Relaxed structures: amorphous Y35Si30B20Al15 oxide

A learned potential made each cell by melting and quenching, and DFT then relaxed it at 0 K.

A cell of the glass, with its volume free (Al6B7O61Si11Y13), relaxed in r2SCAN+rVV10:
98
Lattice="10.6428 0 0 0 10.6428 0 0 0 10.6428" pbc="T T T"
Y 9.107 3.938 0.13
O 2.71 7.278 0.108
O 3.306 4.214 0.179
O 9.296 1.69 0.319
O 5.086 1.824 0.98
Si 6.181 2.991 1.02
O 7.058 7.663 1.028
O 7.216 0.058 1.158
Si 8.671 7.555 1.188
Al 5.135 0.11 1.344
O 8.985 5.946 1.362
Si 8.332 1.162 1.52
Si 3.75 4.335 1.665
Si 2.991 7.302 1.681
Y 0.698 10.048 1.748
O 5.43 4.27 1.797
O 3.351 10.238 1.824
O 1.364 1.514 1.866
O 7.462 2.523 1.96
O 3.553 5.86 2.224
O 4.301 8.129 2.268
O 9.341 8.525 2.286
O 9.913 3.739 2.425
O 1.713 7.92 2.504
O 9.478 0.772 2.613
Y 5.943 6.594 2.693
O 3.059 3.419 2.792
B 3.881 9.467 2.863
Al 9.301 5.266 2.968
Si 2.2 2.067 3.113
O 5.268 10.159 3.089
Al 10.074 2.283 3.388
O 7.7 5.369 3.698
O 10.216 6.473 3.841
O 6.889 8.199 3.87
B 1.744 8.5 3.888
O 0.708 9.516 3.993
O 3.22 1.254 4.082
O 3.089 9.164 4.083
O 0.968 2.216 4.246
Si 6.262 9.628 4.305
O 7.65 10.516 4.441
Y 9.067 8.303 4.484
O 8.941 2.254 4.714
O 1.171 5.078 4.831
O 4.512 6.53 4.765
B 0.514 6.339 4.915
O 1.556 7.507 4.983
O 5.568 4.469 5.123
B 4.443 5.255 5.157
Si 7.86 1.264 5.322
Al 7.229 5.063 5.371
Y 4.461 2.451 5.462
Y 1.61 0.351 5.557
O 3.34 4.496 5.566
O 5.393 9.636 5.624
O 6.451 1.89 5.7
B 1.977 4.687 5.852
O 7.538 6.678 6.048
Y 3.9 8.212 6.056
O 10.462 6.604 6.184
O 9.979 9.246 6.443
O 7.912 4.058 6.603
O 2.984 1.489 6.739
O 8.332 0.75 6.798
Al 0.714 8.062 6.791
O 2.123 9.197 6.944
O 1.514 4.453 7.089
O 0.261 0.863 7.27
Y 9.891 4.531 7.33
Si 9.586 10.542 7.389
Si 7.475 6.973 7.65
O 4.749 2.851 7.894
O 3.703 6.177 7.914
O 7.577 8.522 7.942
Y 7.035 2.593 8.101
Si 3.428 1.965 8.229
B 4.818 6.907 8.222
O 4.636 8.272 8.233
O 6.081 6.317 8.252
O 8.745 6.203 8.399
O 0.835 7.604 8.506
O 9.305 3.041 8.759
O 6.294 0.625 8.916
O 3.845 0.523 8.964
O 2.17 2.601 9.012
O 9.301 10.42 8.956
Y 2.312 5.021 9.157
Al 10.133 6.866 9.338
Y 2.637 8.971 9.274
B 5.118 0.172 9.391
Y 0.307 1.362 9.475
O 0.108 5.231 9.688
Y 7.445 9.459 9.83
O 6.896 3.487 10.287
O 1.194 10.195 10.29
O 9.337 7.995 10.409
O 5.132 9.869 10.413

A cell of the glass, with its volume free (Al5B8O61Si11Y13), relaxed in r2SCAN+rVV10:
98
Lattice="10.756 0 0 0 10.756 0 0 0 10.756" pbc="T T T"
O 6.552 1.11 0.109
Si 2.827 4.456 0.118
B 1.206 6.673 0.093
O 6.263 8.87 0.126
O 6.754 4.718 0.57
Si 7.777 8.614 0.57
O 1.678 3.573 0.743
O 2.689 9.688 0.852
B 3.779 0.058 1.053
O 0.144 1.353 1.14
O 3.986 4.898 1.141
Y 8.873 5.688 1.112
O 0.409 6.293 1.115
O 8.36 10.041 1.218
O 3.168 1.179 1.712
O 8.434 2.087 1.708
Si 5.552 4.928 1.69
O 7.946 7.602 1.817
O 0.099 9.141 1.867
O 4.837 10.281 1.864
Y 6.739 0.763 2.281
Si 9.845 1.646 2.334
Al 1.76 9.184 2.287
O 5.628 3.521 2.586
O 5.591 6.265 2.564
O 2.729 7.778 2.654
B 2.562 1.024 2.917
O 8.496 4.679 2.955
Y 4.953 8.265 2.956
Y 1.414 6.183 3.234
O 10.455 2.846 3.33
Y 9.125 9.089 3.269
O 2.005 10.558 3.348
O 9.714 0.513 3.482
O 9.888 7.096 3.714
O 6.876 9.764 3.822
O 2.408 1.98 3.87
B 5.995 3.206 3.867
Si 9.43 3.921 3.96
O 6.744 2.09 4.104
O 10.47 5.066 4.609
B 9.713 6.295 4.746
O 2.359 4.996 4.768
Y 0.695 0.734 5.033
O 5.492 3.826 5.002
O 4.272 8.729 4.996
O 1.344 7.407 5.11
O 10.344 9.513 5.244
B 6.937 9.779 5.218
Y 3.381 3.272 5.312
O 8.779 3.477 5.397
O 6.324 0.126 5.903
O 7.616 8.867 5.903
O 9.068 6.328 5.954
Si 0.619 8.557 6.002
O 1.885 9.63 6.192
Si 3.422 9.029 6.28
Y 6.884 2.639 6.365
O 2.001 2.019 6.626
Al 9.374 4.681 6.596
Y 1.741 5.904 6.65
O 10.212 1.523 7.037
O 0.212 4.358 7.225
O 3.426 4.557 7.195
O 4.018 10.221 7.214
Si 5.509 0.156 7.312
O 3.34 7.639 7.254
O 0.158 7.762 7.328
O 5.014 1.715 7.461
Al 0.675 2.705 7.556
Y 8.597 8.125 7.721
O 8.153 4.33 7.782
O 7.772 1.635 8.072
B 7.11 5.197 8.104
Si 9.216 0.937 8.227
O 5.94 4.357 8.163
O 7.221 6.486 8.272
O 9.344 10.106 8.355
Si 4.386 4.749 8.457
O 6.21 10.16 8.521
B 3.845 7.464 8.56
Y 3.014 1.314 8.723
O 4.418 6.303 8.913
O 1.232 2.498 9.176
O 1.615 10.342 9.33
O 3.672 8.452 9.468
O 3.721 3.783 9.614
O 9.676 1.454 9.722
Si 2.355 9.141 10.09
O 2.118 5.829 10.227
O 8.834 8.186 10.154
Al 5.808 10.431 10.205
Y 7.799 2.765 10.328
O 1.193 7.997 10.341
O 4.128 0.29 10.381
Y 10.255 10.064 10.609
Al 0.275 2.757 10.687
O 9.673 3.931 10.738

A cell of the glass, with its volume free (Al6B7O61Si11Y13), relaxed in r2SCAN+rVV10:
98
Lattice="10.7036 0 0 0 10.7036 0 0 0 10.7036" pbc="T T T"
O 3.35 9.994 0.117
Si 0.597 8.857 0.194
O 3.35 4.103 0.563
O 0.944 7.393 0.916
O 8.61 0.189 1.21
O 7.617 4.942 1.232
O 0.945 9.959 1.314
O 0.161 4.843 1.368
O 0.16 1.894 1.455
B 3.801 3.194 1.473
O 4.109 7.629 1.461
O 5.654 9.721 1.632
O 6.819 7.379 1.723
O 5.965 1.33 1.762
O 9.274 6.99 1.827
O 2.983 2.193 1.936
Si 0.068 6.344 1.857
O 5.06 3.428 2.003
Y 3.095 0.001 2.078
Si 7.895 6.205 2.209
Si 5.463 8.172 2.165
B 6.236 0.105 2.309
B 6.009 2.543 2.46
Y 10.151 0.234 2.626
Y 1.028 3.349 2.731
Y 2.883 6.977 3.188
O 2.7 4.708 3.266
O 0.63 6.409 3.391
O 6.849 2.846 3.496
O 2.393 9.216 3.542
O 6.646 10.663 3.576
O 4.79 5.598 3.715
O 5.176 8.166 3.723
B 3.916 4.566 3.829
O 7.99 5.896 3.777
O 10.444 1.97 4.103
O 4.112 0.855 4.251
O 9.019 10.55 4.556
O 1.918 2.465 4.722
O 4.281 3.511 4.679
Y 6.429 4.748 4.934
O 10.674 8.601 4.89
Al 5.539 10.696 4.945
Y 8.157 1.798 4.987
Al 1.558 9.434 5.032
Si 3.475 2.127 5.088
B 0.697 1.72 5.185
Y 9.918 6.333 5.191
O 3.258 7.237 5.345
O 1.094 0.347 5.417
Al 5.008 7.759 5.425
O 9.228 4.089 5.557
Si 9.436 9.423 5.608
O 8.269 8.243 5.689
O 5.194 9.373 6.029
O 6.565 0.879 6.054
O 5.868 6.465 6.179
O 0.173 2.149 6.516
O 3.601 1.798 6.627
O 1.04 6.534 6.699
Si 2.411 7.393 6.742
O 2.02 9.006 6.704
Si 9.768 3.325 6.923
O 6.136 3.875 6.872
B 8.155 7.672 6.998
O 9.764 9.923 7.097
O 9.065 6.691 7.228
O 8.453 2.434 7.38
Y 0.899 0.06 7.84
Y 6.284 10.279 7.833
O 3.482 6.99 7.865
O 7.294 8.172 7.894
O 10.378 4.279 8.008
Al 6.905 2.922 8.11
Y 5.258 5.528 8.104
Al 4.043 2.101 8.258
O 5.728 1.694 8.593
O 3.645 3.771 8.724
Y 0.045 6.159 8.745
O 4.461 9.623 8.854
O 3.007 0.844 9.016
O 6.924 4.224 9.356
O 1.328 8.793 9.448
O 7.62 10.111 9.621
B 3.636 10.443 9.569
O 10.122 0.764 9.68
O 2.036 5.684 9.686
O 5.55 6.93 9.76
O 1.313 3.043 9.858
Si 2.487 4.141 9.87
O 8.802 6.012 9.926
Y 3.523 7.754 9.963
Y 7.473 7.811 10.053
O 9.082 3.287 10.404
Si 8.146 4.57 10.401
Si 8.966 10.509 10.394
Al 10.543 2.371 10.512
O 9.689 8.96 10.507

A cell of the glass, with its volume free (Al5B8O63Si12Y13), relaxed in r2SCAN+rVV10:
101
Lattice="10.8235 0 0 0 10.8235 0 0 0 10.8235" pbc="T T T"
O 4.052 6.349 0.042
B 5.092 5.44 0.111
Al 2.325 6.455 0.185
O 4.989 4.109 0.351
O 7.752 8.127 0.4
O 5.329 10.039 0.532
O 3.32 1.643 0.64
O 1.623 4.888 0.619
O 9.727 4.647 0.828
O 6.708 1.534 0.916
Y 8.988 2.379 0.948
O 1.895 7.716 1.291
O 10.419 8.959 1.321
Si 1.255 9.197 1.27
Si 0.331 4.449 1.521
Si 5.986 0.241 1.619
O 0.465 2.835 1.552
B 3.587 1.656 1.971
O 4.765 1.032 2.442
Y 7.366 7.756 2.563
O 9.154 6.546 2.734
O 1.497 9.897 2.707
O 6.911 10.223 2.652
O 2.861 2.241 3.004
O 0.334 5.167 3
O 8.748 1.786 3.101
O 6.212 6.203 3.336
B 9.785 5.611 3.604
Y 10.578 8.426 3.609
O 6.37 3.505 3.92
O 9.089 4.368 4.004
Si 9.334 2.782 4.243
Si 6.003 4.985 4.321
Y 1.566 0.59 4.382
Y 1.681 3.847 4.441
O 8.304 8.53 4.387
Y 8.146 10.789 4.424
O 0.082 2.445 4.477
O 4.264 4.798 4.483
Y 4.65 2.312 4.559
O 10.267 10.387 4.645
O 10.132 6.419 4.845
O 4.115 0.19 4.89
B 3.58 5.931 4.905
O 2.242 5.953 4.949
O 4.352 6.951 5.324
O 0.976 8.312 5.383
O 8.552 2.054 5.562
O 2.674 2.487 5.716
O 6.616 5.487 5.849
Al 0.81 6.6 5.89
O 6.508 0.104 6.211
Y 8.509 7.251 6.165
Si 4.824 10.646 6.266
O 0.594 4.822 6.42
O 1.329 0.49 6.513
O 5.421 2.572 6.549
O 4.999 9.062 6.457
Si 4.38 7.658 6.753
Y 0.052 9.706 6.832
B 8.725 2.158 6.936
O 8.527 9.403 7.001
Al 2.324 1.715 7.386
O 9.302 3.3 7.406
O 10.652 7.245 7.354
O 2.917 7.629 7.413
O 4 0.447 7.492
Si 6.371 5.585 7.488
Si 7.451 10.522 7.558
O 8.354 1.097 7.741
Si 10.76 4.001 7.657
O 5.448 6.936 7.76
Si 4.984 2.914 8.033
O 7.81 6.071 8.032
O 0.965 2.888 8.141
O 5.613 4.432 8.271
O 3.416 2.831 8.443
B 2.791 8.54 8.475
O 1.653 9.272 8.466
O 6.542 9.963 8.745
O 10.421 5.129 8.852
Si 0.09 6.728 8.892
O 2.047 0.759 9.112
O 10.698 10.425 9.112
O 5.662 2.026 9.254
O 3.841 8.874 9.26
B 1.334 10.365 9.404
O 1.576 6.775 9.456
Y 4.203 0.315 9.696
O 9.836 7.515 9.808
B 9.954 0.438 9.933
Y 5.805 8.211 10.036
O 10.358 1.695 10.202
Y 1.626 2.628 10.338
Y 8.383 5.624 10.28
O 7.73 3.585 10.453
O 8.927 10.654 10.595
Al 6.175 2.898 10.701
O 6.3 6.084 10.708
Al 9.259 8.905 10.817
O 1.643 10.062 10.794

A cell of the glass, with its volume free (Al6B7O61Si11Y13), relaxed in r2SCAN+rVV10:
98
Lattice="10.8187 0 0 0 10.8187 0 0 0 10.8187" pbc="T T T"
Si 4.345 6.415 0.039
Y 9.518 3.449 0.278
O 2.961 5.581 0.286
O 9.203 7.923 0.412
O 5.551 5.448 0.599
Si 6.823 9.817 0.574
O 4.231 7.831 0.83
O 10.713 5.526 0.923
O 5.311 10.357 0.948
O 7.805 0.134 1.15
O 7.001 3.25 1.242
O 2.791 3.46 1.337
B 2.61 4.86 1.364
O 6.871 8.403 1.407
O 2.291 10.003 1.412
Y 1.489 1.349 1.505
Si 8.34 7.681 1.726
O 9.875 1.883 1.928
Y 6.077 1.415 2.047
O 0.774 7.798 1.98
B 3.786 2.916 2.142
O 3.806 1.561 2.182
O 8.081 6.191 2.186
Al 0.552 6.124 2.445
Si 1.42 9.176 2.495
O 2.16 5.369 2.554
Y 6.572 4.898 2.763
Y 4.909 8.717 2.919
O 0.425 10.407 2.894
O 4.537 3.693 2.969
O 8.961 8.515 2.976
Y 9.084 10.679 3.029
Si 10.006 2.68 3.365
O 0.779 3.004 3.383
O 6.709 10.237 3.415
O 8.787 3.736 3.512
O 2.638 8.859 3.609
O 5.418 6.801 3.889
O 10.549 5.894 3.976
O 6.411 1.708 4.36
Y 2.539 3.898 4.396
O 9.599 1.57 4.516
Si 6.168 0.126 4.776
O 0.586 8.183 4.901
O 4.71 10.294 4.926
O 6.789 4.95 5.021
Y 9.308 7.762 4.994
B 0.301 5.827 5.233
Si 2 8.798 5.183
Si 6.194 6.458 5.317
O 1.609 5.527 5.435
Y 7.86 3.089 5.472
O 9.217 9.984 5.503
O 7.293 7.568 5.621
O 1.914 10.307 5.798
O 1.894 2.314 5.921
O 3.125 8.063 6.079
O 7.001 10.642 6.143
Y 0.197 0.835 6.297
O 10.222 6.055 6.286
O 3.65 4.074 6.389
B 8.345 10.52 6.399
O 5.308 6.368 6.686
O 9.423 2.705 6.995
Y 3.801 10.117 6.973
Si 2.982 2.752 7.053
O 4.168 1.626 7.226
Y 3.069 6.084 7.184
O 8.854 0.285 7.549
O 6.993 2.173 7.53
O 0.4 8.242 7.805
Al 0.02 6.508 7.89
O 5.593 8.842 7.982
Si 8.541 1.868 8.075
Al 5.896 7.106 8.157
O 0.76 0.972 8.314
Al 5.489 1.864 8.422
O 1.46 5.77 8.38
O 2.388 2.992 8.541
O 7.473 6.662 8.611
O 2.504 9.203 8.583
B 1.283 8.54 8.808
O 5.272 0.12 8.891
B 6.026 9.787 8.863
O 4.559 6.625 9.242
B 8.338 5.931 9.314
O 9.722 6.211 9.26
Si 1.536 1.867 9.385
O 8.703 2.129 9.618
O 5.443 3.016 9.68
O 6.966 9.506 9.804
O 7.947 4.831 10.052
O 1.062 8.117 10.104
O 2.529 0.945 10.312
Y 3.415 9.739 10.509
O 0.618 2.537 10.567
Al 6.399 4.087 10.6
Al 10.624 7.037 10.751

A cell of the glass, with its volume free (Al5B8O61Si11Y13), relaxed in r2SCAN+rVV10:
98
Lattice="10.8155 0 0 0 10.8155 0 0 0 10.8155" pbc="T T T"
Si 7.445 0.974 0.114
O 6.52 2.288 0.159
B 2.804 2.86 0.203
O 6.409 10.501 0.163
O 2.055 3.901 0.68
O 2.967 1.676 0.848
O 9.677 3.229 0.769
O 1.174 6.44 0.776
O 7.682 7.952 0.938
O 5.016 8.156 1.034
Si 10.081 1.717 1.065
Si 9.148 7.293 1.084
O 2.412 9.051 1.069
O 8.644 0.827 1.239
Al 6.448 9.114 1.266
O 10.257 8.422 1.356
O 7.612 4.86 1.7
Si 3.726 8.57 1.888
Y 5.802 3.685 2.194
O 9.473 6.22 2.281
O 0.021 1.188 2.375
Y 2.07 0.343 2.47
O 5.405 1.518 2.629
B 8.638 5.128 2.551
O 4.168 9.995 2.649
O 6.778 9.956 2.794
Y 9.428 10.014 2.852
Y 0.754 7.27 3.031
O 3.262 7.413 2.972
Si 5.496 0.069 3.306
O 4.668 5.403 3.268
O 0.834 9.52 3.387
O 9.055 4.43 3.637
B 3.938 6.411 3.782
O 1.234 5.411 3.881
O 9.109 8.161 4.049
O 6.614 3.681 4.249
O 8.63 2.03 4.439
O 2.496 0.617 4.557
Si 8.169 3.576 4.684
O 7.187 6.375 4.737
O 5.293 0.027 4.9
O 2.68 3.735 4.885
B 1.686 4.684 4.89
O 9.661 10.564 4.86
O 3.848 6.577 5.162
Si 8.257 7.438 5.189
Y 0.974 10.117 5.475
Si 9.28 1.107 5.574
Y 5.636 5.191 5.626
Al 3.818 0.482 5.683
O 1.101 7.8 5.661
O 10.808 1.555 6.086
O 8.522 3.946 6.224
O 9.451 6.738 6.208
O 1.248 4.926 6.267
O 7.523 8.396 6.392
O 4.079 2.044 6.518
Al 2.836 3.423 6.599
Si 10.691 7.695 6.736
O 3.04 10.128 6.784
O 8.333 0.895 6.854
O 5.99 3.372 6.996
Y 2.592 6.65 7.041
O 10.257 9.19 7.032
B 5.251 2.269 7.253
O 3.79 4.712 7.439
Y 10.147 4.893 7.503
O 6.273 6.54 7.489
B 6.934 7.723 7.484
Si 0.371 1.933 7.654
O 1.775 2.639 7.702
O 0.397 6.904 8.058
B 3.015 9.727 8.126
O 5.651 1.43 8.248
Y 7.719 2.65 8.188
O 9.991 2.813 8.219
Y 8.598 9.948 8.181
O 0.397 0.475 8.368
O 2.58 8.435 8.389
O 7.22 8.3 8.72
O 8.303 4.587 9.152
Al 4 4.654 9.227
O 3.315 10.524 9.16
O 8.23 0.869 9.52
O 2.623 5.743 9.553
B 0.025 0.156 9.659
O 0.248 4.716 9.746
Y 6.962 6.3 9.847
O 10.39 9.699 9.821
O 3.576 3.038 9.869
Y 4.603 1.011 10.164
O 5.345 5.085 10.186
Y 1.194 8.197 10.198
Al 9.472 4.564 10.486
O 0.138 1.106 10.63
Si 1.52 5.188 10.634
O 9.223 6.376 10.578
